Relaxed surfaces of InLiMg2Sb4 (Pc)

Miller indices refer to the conventional cell with roughly a = 6.4 Å, b = 8.4 Å, c = 8.7 Å, beta = 90.2°. A slab's termination, or an adsorbate's site, needn't be the most stable one. Unless it was free, the lattice is the bulk crystal's, which may come from another functional.

A (010) slab (4 In, 4 Li, 8 Mg and 16 Sb atoms), relaxed in r2SCAN:
32
Lattice="6.3163 0 0 0.009 8.6175 0 0 0 29.0911" pbc="T T F"
Sb 4.138 8.587 7.071
Sb 0.738 3.771 7.334
Mg 6.053 6.659 7.846
Li 3.022 2.18 8.362
Mg 6.065 1.266 8.783
Sb 2.11 7.964 9.028
In 2.584 5.115 9.056
Sb 5.266 4.36 9.523
Mg 0.244 6.121 11.438
Li 3.418 7.9 11.453
Sb 5.571 1.377 11.694
Sb 2.236 4.074 11.929
Sb 4.152 5.774 13.139
Sb 0.99 8.258 13.113
In 3.144 1.577 13.247
Mg 6.086 3.659 13.415
Mg 6.09 7.968 15.676
In 3.149 5.886 15.844
Sb 4.147 1.465 15.952
Sb 0.985 3.949 15.978
Sb 2.24 8.383 17.162
Sb 5.575 5.685 17.397
Li 3.413 3.591 17.638
Mg 0.239 1.813 17.653
Sb 5.262 0.051 19.568
In 2.579 0.806 20.036
Sb 2.106 3.655 20.063
Mg 6.069 5.575 20.308
Li 3.026 6.489 20.729
Mg 6.048 2.35 21.245
Sb 0.743 8.08 21.757
Sb 4.133 4.278 22.02

A (001) slab (4 In, 4 Li, 8 Mg and 16 Sb atoms), relaxed in r2SCAN with the first 16 atoms held:
32
Lattice="6.3163 0 0 0 8.4502 0 0 0 29.7116" pbc="T T F"
Mg 0.139 5.34 11.479
In 2.922 1.171 11.592
Sb 5.346 2.754 11.799
Sb 4.011 6.973 11.804
Sb 0.845 1.511 13.563
Sb 2.155 5.747 13.556
Li 3.301 3.182 13.924
Mg 6.032 7.376 13.872
Mg 0.134 3.111 15.788
In 2.918 7.279 15.901
Sb 4.007 1.478 16.113
Sb 5.342 5.696 16.108
Sb 2.15 2.703 17.865
Sb 0.841 6.939 17.872
Mg 6.028 1.075 18.181
Li 3.297 5.268 18.233
Sb 5.607 5.441 7.147
Sb 4.093 1.146 7.573
In 3.669 6.98 8.434
Mg 5.696 3.213 8.723
Sb 0.973 6.533 9.144
Sb 2.143 2.383 9.186
Mg 6.148 0.583 9.721
Li 2.998 4.758 10.319
Mg 0.426 5.105 20.073
In 2.82 1.1 20.253
Sb 4.016 6.971 20.344
Sb 5.29 2.75 20.353
Mg 0.028 7.645 21.883
Sb 0.853 1.776 22.243
Li 3.155 3.405 22.167
Sb 2.145 5.852 22.168

A (011) slab (4 In, 4 Li, 8 Mg and 16 Sb atoms), relaxed in r2SCAN with the first 12 atoms held:
32
Lattice="6.3163 0 0 0.009 12.0693 0 0 0 26.2354" pbc="T T F"
Sb 5.355 5.447 11.41
In 2.936 11.839 11.48
Li 3.315 8.766 11.676
Sb 0.854 3.317 11.758
Sb 0.859 10.194 12.617
Mg 0.148 7.486 13.032
Li 3.31 4.229 13.203
Sb 4.016 1.473 13.519
Sb 4.02 8.397 14.426
Mg 0.143 2.849 14.457
Mg 6.046 11.784 14.679
Sb 2.164 6.288 14.777
Sb 4.065 7.367 7.23
Sb 4.04 2.657 8.193
Li 3.478 9.977 8.176
Mg 5.428 5.299 8.538
Sb 2.263 0.487 8.785
Mg 5.955 8.235 9.124
Sb 2.254 7.162 9.464
Mg 6.093 1.445 9.78
In 2.867 4.431 10.106
Sb 5.403 10.696 10.494
Sb 2.127 0.969 15.521
Mg 6.162 7.482 16.246
In 2.903 10.271 16.373
Sb 5.537 4.477 16.742
Li 4.046 1.98 17.221
In 2.777 5.017 17.223
Sb 5.372 11.463 17.465
Mg 0.734 1.686 17.862
Sb 0.86 9.385 18.137
Sb 0.87 4.186 19.089
